Relaxed structures: Pnma SrTa2O6(100) on Pnma NdRhO3(001)

1 cell of SrTa2O6(100) on 1 of NdRhO3(001), with [001] along [100]; the film is strained by +3.8% and +1.9% in the plane and −2.2% along its normal. The learned potential PET-MAD placed the film on the substrate, for up to three pairs of terminations. DFT then relaxed up to 6 Å on each side of the interface, with the rest of the substrate held and the rest of the film rigid, and the same atoms of each slab alone.

The interface (18 Nd, 102 O, 18 Rh, 8 Sr and 16 Ta atoms), relaxed in r2SCAN+rVV10:
162
Lattice="5.8228 0 0 0 7.7688 0 0 0 60.48" pbc="T T F"
O 1.849 0.172 7.643
O 1.847 3.721 7.643
O 0.108 5.828 8.156
Nd 3.103 1.947 8.4
Nd 2.547 5.83 8.473
Rh 0.152 3.9 8.663
Rh 0.153 7.757 8.662
O 5.562 1.943 8.85
O 4.069 4.226 9.556
O 4.074 7.425 9.556
O 1.174 4.271 10.341
O 1.185 7.366 10.333
O 2.72 1.943 10.685
Nd 5.373 5.827 11.122
Rh 2.927 0.002 11.261
Nd 0.366 1.942 11.308
Rh 2.928 3.882 11.261
O 3.078 5.827 11.845
O 4.708 0.373 12.278
O 4.704 3.51 12.281
O 1.77 0.408 12.996
O 1.77 3.476 12.996
O 0.194 5.827 13.396
Nd 3.357 1.942 13.847
Rh 0 0 13.982
Rh 0 3.884 13.982
Nd 2.465 5.827 14.116
O 5.629 1.942 14.568
O 4.053 4.293 14.968
O 4.053 7.36 14.968
O 1.142 4.293 15.667
O 1.142 7.36 15.667
O 2.717 1.942 16.067
Nd 5.377 5.827 16.518
Rh 2.911 0 16.653
Rh 2.911 3.884 16.653
Nd 0.446 1.942 16.787
O 3.106 5.827 17.239
O 4.681 0.408 17.639
O 4.681 3.476 17.639
O 1.77 0.408 18.338
O 1.77 3.476 18.338
O 0.194 5.827 18.738
Nd 3.357 1.942 19.189
Rh 0 0 19.324
Rh 0 3.884 19.324
Nd 2.465 5.827 19.458
O 5.629 1.942 19.91
O 4.053 4.293 20.31
O 4.053 7.36 20.31
O 1.142 4.293 21.009
O 1.142 7.36 21.009
O 2.717 1.942 21.409
Nd 5.377 5.827 21.86
Rh 2.911 0 21.995
Rh 2.911 3.884 21.995
Nd 0.446 1.942 22.13
O 3.106 5.827 22.581
O 4.681 0.408 22.981
O 4.681 3.476 22.981
O 1.77 0.408 23.68
O 1.77 3.476 23.68
O 0.194 5.827 24.08
Nd 3.357 1.942 24.532
Rh 0 0 24.666
Rh 0 3.884 24.666
Nd 2.465 5.827 24.801
O 5.629 1.942 25.252
O 4.058 4.289 25.664
O 4.058 7.364 25.664
O 1.133 4.29 26.349
O 1.133 7.364 26.349
O 2.691 1.943 26.747
Nd 5.391 5.827 27.24
Rh 2.893 0.012 27.331
Rh 2.893 3.873 27.332
Nd 0.418 1.943 27.49
O 3.105 5.827 27.872
O 4.65 0.413 28.352
O 4.651 3.474 28.353
O 1.742 0.415 29.012
O 1.741 3.472 29.012
O 0.196 5.828 29.49
Rh 5.798 0.048 30.021
Nd 3.341 1.944 29.956
Rh 5.798 3.839 30.022
Nd 2.505 5.828 30.061
O 5.573 1.944 30.606
O 3.978 4.171 31.081
O 3.978 7.486 31.08
O 1.299 4.167 31.589
O 1.299 7.49 31.589
O 2.893 1.944 32.368
Sr 5.457 5.828 32.404
Ta 2.766 0.03 32.79
Ta 2.766 3.857 32.79
O 2.836 5.829 32.966
O 4.564 3.915 33.746
O 4.565 7.743 33.744
O 1.765 0.331 34.415
O 1.765 3.559 34.415
O 0.328 5.829 35.106
Ta 5.748 0.03 35.223
Ta 5.748 3.863 35.224
O 5.487 1.945 35.326
Sr 2.833 1.946 36.381
O 4.291 4.129 36.515
O 4.292 7.53 36.514
O 0.956 0.223 37.055
O 0.955 3.666 37.056
Sr 2.412 5.83 37.147
O 4.79 1.945 38.209
Ta 5.294 0.021 38.32
Ta 5.294 3.871 38.322
O 5.627 5.829 38.382
O 3.432 4.228 39.029
O 3.432 7.43 39.028
O 0.521 0.341 39.893
O 0.519 3.549 39.894
O 2.717 1.945 40.541
Ta 2.383 3.905 40.602
Ta 2.383 7.754 40.6
O 1.878 5.829 40.713
Sr 5.323 1.945 41.773
O 3.868 4.107 41.867
O 3.868 7.551 41.866
O 1.39 0.224 42.434
O 1.391 3.666 42.434
Sr 5.756 5.83 42.525
O 3.38 1.944 43.587
Ta 2.875 0.022 43.699
Ta 2.874 3.869 43.701
O 2.543 5.829 43.761
O 4.737 4.225 44.408
O 4.738 7.432 44.407
O 1.825 0.339 45.273
O 1.827 3.549 45.274
O 5.454 1.945 45.921
Ta 5.786 3.906 45.982
Ta 5.785 7.754 45.98
O 0.467 5.829 46.094
Sr 2.845 1.945 47.153
O 4.3 4.106 47.245
O 4.301 7.553 47.247
O 0.949 0.236 47.831
O 0.954 3.659 47.832
Sr 2.399 5.827 47.865
O 4.809 1.948 48.974
Ta 5.253 3.806 49.077
O 5.682 5.826 49.073
Ta 5.275 7.683 49.08
O 3.448 4.282 49.685
O 3.436 7.404 49.684
O 2.426 1.959 50.715
O 0.237 0.312 50.821
O 0.245 3.592 50.829
Ta 2.194 3.933 51.099
O 1.827 5.844 51.144
Ta 2.184 7.758 51.099
Sr 4.626 1.947 52.16
O 3.025 0.197 52.664
O 3.049 3.724 52.656

The strained slab of Pnma SrTa2O6(100) alone (48 O, 8 Sr and 16 Ta atoms), relaxed in r2SCAN+rVV10:
72
Lattice="5.8228 0 0 0 7.7688 0 0 0 34.56" pbc="T T F"
O 2.226 4.068 6.771
O 2.238 7.574 6.767
Sr 0.629 5.829 7.234
Ta 3.068 0.022 8.335
O 3.428 1.936 8.258
Ta 3.064 3.845 8.333
O 5.012 4.192 8.603
O 5.018 7.459 8.611
O 2.814 5.821 8.727
O 1.815 3.491 9.746
O 1.826 0.386 9.75
Ta 5.807 0.084 10.35
O 5.397 1.953 10.344
Ta 0.005 3.961 10.354
O 0.444 5.833 10.447
Sr 2.845 1.953 11.603
O 4.304 4.122 11.597
O 4.307 7.545 11.598
O 0.952 0.226 12.183
O 0.951 3.669 12.184
Sr 2.408 5.832 12.275
O 4.785 1.948 13.337
Ta 5.29 0.023 13.448
Ta 5.289 3.873 13.451
O 5.623 5.832 13.51
O 3.427 4.231 14.157
O 3.428 7.433 14.157
O 0.516 0.343 15.022
O 0.515 3.552 15.023
O 2.712 1.948 15.669
Ta 2.379 3.908 15.731
Ta 2.379 7.757 15.729
O 1.874 5.832 15.842
Sr 5.319 1.948 16.901
O 3.864 4.11 16.996
O 3.863 7.554 16.994
O 1.386 0.226 17.562
O 1.386 3.668 17.563
Sr 5.752 5.832 17.654
O 3.376 1.947 18.715
Ta 2.871 0.025 18.828
Ta 2.869 3.872 18.83
O 2.539 5.832 18.889
O 4.732 4.228 19.537
O 4.734 7.435 19.535
O 1.821 0.342 20.401
O 1.823 3.552 20.402
O 5.449 1.947 21.049
Ta 5.781 3.909 21.11
Ta 5.781 7.757 21.108
O 0.463 5.832 21.222
Sr 2.841 1.948 22.281
O 4.296 4.108 22.374
O 4.297 7.555 22.375
O 0.945 0.239 22.959
O 0.95 3.662 22.96
Sr 2.395 5.83 22.993
O 4.805 1.95 24.103
Ta 5.248 3.808 24.205
O 5.678 5.829 24.201
Ta 5.271 7.686 24.209
O 3.443 4.285 24.813
O 3.432 7.406 24.812
O 2.422 1.962 25.843
O 0.233 0.314 25.949
O 0.241 3.595 25.957
Ta 2.19 3.936 26.227
Ta 2.18 7.76 26.227
O 1.823 5.846 26.272
Sr 4.622 1.949 27.288
O 3.021 0.199 27.792
O 3.044 3.727 27.784
